Relaxed point defects in ErWO4Cl (C2/m)

Each is one defect in a periodic cell, named by the atoms that it adds and removes. Nearby atoms may have rearranged, and its site needn't be the most stable one. Unless it was free, the lattice is the bulk crystal's, which may come from another functional.

F in place of one O atom (Cl8Er8FO31W8, charge +1), loosely relaxed in r2SCAN:
56
Lattice="2.093 -7.1796 -6.4782 2.093 7.1796 -6.4782 10.1912 0 0.0315" pbc="T T T"
Er 6.341 -0.115 -12.191
O 8.481 -0.04 -11.712
Cl 3.866 1.062 -11.395
W 10.178 0.033 -11.194
O 6.27 -0.134 -9.972
O 5.02 3.47 -9.602
O 4.996 -3.72 -9.473
O 10.26 0.075 -9.445
W 6.364 -0.082 -8.211
W 11.44 3.602 -8.188
W 11.454 -3.603 -8.137
Cl 7.738 -3.608 -8.047
Cl 2.689 -0.196 -8.019
Cl 7.743 3.6 -8.023
O 8.063 -0.038 -7.718
O 2.961 3.582 -7.736
O 5.478 1.337 -7.584
O 5.476 -5.877 -7.522
O 10.462 -4.946 -7.509
O 10.513 -2.212 -7.509
O 10.553 2.201 -7.502
O 10.519 4.977 -7.461
O 2.878 -3.806 -7.37
O 5.44 -1.435 -7.445
O 5.41 5.731 -7.436
Er 5.194 -3.637 -7.235
Er 10.257 0.011 -7.178
Er 5.147 3.499 -7.242
Er 9.13 -3.507 -5.741
Er 4.102 -0.113 -5.726
Er 9.216 3.64 -5.741
O 8.91 -5.742 -5.461
O 8.937 -1.301 -5.453
O 8.873 1.45 -5.461
O 3.888 2.169 -5.517
F 4.25 -4.971 -5.449
O 3.75 -2.352 -5.401
O 3.711 4.96 -5.371
O 9.117 5.886 -5.389
O 11.41 3.536 -5.282
O 6.302 0.041 -5.247
O 11.287 -3.241 -5.141
Cl 6.614 -3.413 -4.964
Cl 6.623 3.727 -4.958
W 2.745 -3.734 -4.852
Cl 11.704 0.141 -4.922
W 2.898 3.486 -4.761
W 8.001 0.06 -4.741
O 9.218 -3.581 -3.461
O 4.146 -0.139 -3.48
O 9.42 3.589 -3.414
O 8.109 0.064 -2.978
W 4.251 -0.106 -1.728
Cl 0.54 -0.126 -1.373
O 5.954 -0.088 -1.224
Er 8.103 0.015 -0.771

F in place of one O atom (Cl8Er8FO31W8, charge -1), loosely relaxed in r2SCAN:
56
Lattice="2.093 -7.1796 -6.4782 2.093 7.1796 -6.4782 10.1912 0 0.0315" pbc="T T T"
Er 6.194 -0.09 -12.189
O 8.412 0.051 -11.717
Cl 13.797 0.007 -11.396
W 10.104 0.051 -11.2
O 6.262 -0.016 -9.952
O 5.077 -3.602 -9.466
O 10.192 0.091 -9.443
O 5.062 3.658 -9.294
W 11.429 -3.57 -8.183
W 6.351 0.004 -8.193
W 11.419 3.615 -8.139
Cl 7.776 -3.436 -7.973
Cl 2.665 -0.008 -7.997
Cl 7.745 3.692 -7.944
O 2.946 -3.601 -7.807
O 8.054 0.02 -7.685
O 2.91 3.551 -7.615
O 10.518 -4.951 -7.472
O 10.569 -2.149 -7.489
O 5.447 -1.375 -7.486
O 5.471 1.398 -7.496
O 10.478 2.233 -7.487
O 10.529 5.005 -7.421
O 5.387 5.85 -7.357
Er 5.109 -3.634 -7.163
Er 10.239 0.03 -7.181
Er 5.124 3.598 -7.133
F 4.227 -5.185 -5.889
Er 9.184 -3.555 -5.719
Er 4.122 -0.107 -5.734
Er 9.198 3.634 -5.703
O 3.893 -2.312 -5.57
O 8.927 -5.771 -5.465
O 8.959 -1.331 -5.438
O 8.87 1.435 -5.442
O 3.872 2.138 -5.41
O 3.8 4.886 -5.412
O 8.91 5.821 -5.371
O 11.303 -3.576 -5.228
O 6.317 0.011 -5.234
O 11.38 3.566 -5.215
Cl 6.634 -3.571 -4.901
Cl 11.675 0.31 -4.941
Cl 6.597 3.616 -4.887
W 8.017 0.03 -4.73
W 2.892 3.497 -4.734
W 2.639 -3.085 -4.495
O 4.226 -0.353 -3.511
O 9.207 3.596 -3.461
O 9.261 -3.533 -3.415
O 8.125 0.04 -2.975
W 4.326 -0.117 -1.764
Cl 0.582 -0.017 -1.526
O 3.616 1.442 -1.384
O 6.02 -0.1 -1.213
Er 8.173 0.041 -0.695
